Relaxed structures from a DFT study of gaseous Ru(PhEt)(C4H6); name: (butadiene)(ethylbenzene)ruthenium

They can include metastable forms and fragments. An ion may have rearranged or come apart. Learned potentials proposed many of the starting structures.

The neutral form of Ru(PhEt)(C4H6) (12 C, 16 H and 1 Ru atoms, singlet), relaxed in ωB97X-D3(BJ):
29
pbc="F F F"
Ru 0.207 -0.788 -0.084
C -0.018 3.058 0.459
C -1.28 2.217 0.283
C -1.101 0.939 -0.509
C -1.907 -0.194 -0.195
C -1.729 -1.433 -0.872
C -0.787 -1.531 -1.933
C 0.029 -0.414 -2.23
C -0.125 0.826 -1.537
H 0.793 2.449 0.886
H 0.335 3.477 -0.496
H -0.213 3.905 1.134
H -2.066 2.815 -0.211
H -1.68 1.944 1.273
H -2.619 -0.127 0.631
H -2.325 -2.302 -0.584
H -0.632 -2.479 -2.453
H 0.824 -0.513 -2.971
H 0.528 1.663 -1.779
C 2.255 -1.414 -0.035
C 1.435 -2.308 0.734
C 0.652 -1.71 1.766
C 0.787 -0.285 1.905
H 2.894 -0.687 0.478
H 2.704 -1.823 -0.947
H 1.29 -3.361 0.472
H -0.096 -2.299 2.306
H 0.055 0.216 2.55
H 1.789 0.158 1.959

The cation of Ru(PhEt)(C4H6) (12 C, 16 H and 1 Ru atoms, charge +1, doublet), relaxed in ωB97X-D3(BJ):
29
pbc="F F F"
Ru 0.184 0.033 1.063
C -0.296 -0.646 -3.59
C -0.815 -0.63 -2.148
C 0.237 -0.125 -1.193
C 1.188 -1.027 -0.62
C 2.22 -0.56 0.228
C 2.242 0.798 0.618
C 1.294 1.707 0.063
C 0.334 1.252 -0.869
H -1.073 -1.018 -4.273
H -0.007 0.364 -3.921
H 0.585 -1.3 -3.69
H -1.119 -1.643 -1.843
H -1.708 0.01 -2.073
H 1.118 -2.092 -0.854
H 2.933 -1.266 0.66
H 2.981 1.151 1.339
H 1.306 2.755 0.368
H -0.396 1.954 -1.282
C -1.414 -1.316 1.558
C -1.906 0.008 1.571
C -1.243 1.02 2.339
C -0.088 0.703 3.089
H -1.027 -1.785 2.471
H -1.829 -2.015 0.828
H -2.661 0.328 0.845
H -1.523 2.063 2.164
H 0.495 1.524 3.515
H -0.011 -0.245 3.635

The anion of Ru(PhEt)(C4H6) (12 C, 16 H and 1 Ru atoms, charge -1, doublet), relaxed in ωB97X-D3(BJ):
29
pbc="F F F"
Ru 0.498 -0.788 0.087
C -1.981 3.113 -0.187
C -0.978 2.13 0.428
C -0.788 0.896 -0.423
C -1.605 -0.259 -0.196
C -1.295 -1.468 -0.907
C -0.281 -1.449 -1.901
C 0.218 -0.189 -2.451
C 0.216 0.861 -1.434
H -1.648 3.433 -1.188
H -2.971 2.641 -0.307
H -2.106 4.014 0.438
H -1.314 1.83 1.435
H 0 2.62 0.562
H -2.369 -0.246 0.587
H -1.809 -2.399 -0.647
H -0.022 -2.394 -2.392
H 1.08 -0.239 -3.123
H 0.843 1.751 -1.56
C 2.421 -1.759 0.136
C 1.478 -2.373 1.051
C 0.881 -1.509 2.022
C 1.285 -0.121 1.976
H 3.231 -1.136 0.541
H 2.74 -2.372 -0.718
H 1.137 -3.412 0.956
H 0.083 -1.882 2.676
H 0.701 0.578 2.593
H 2.355 0.128 1.945
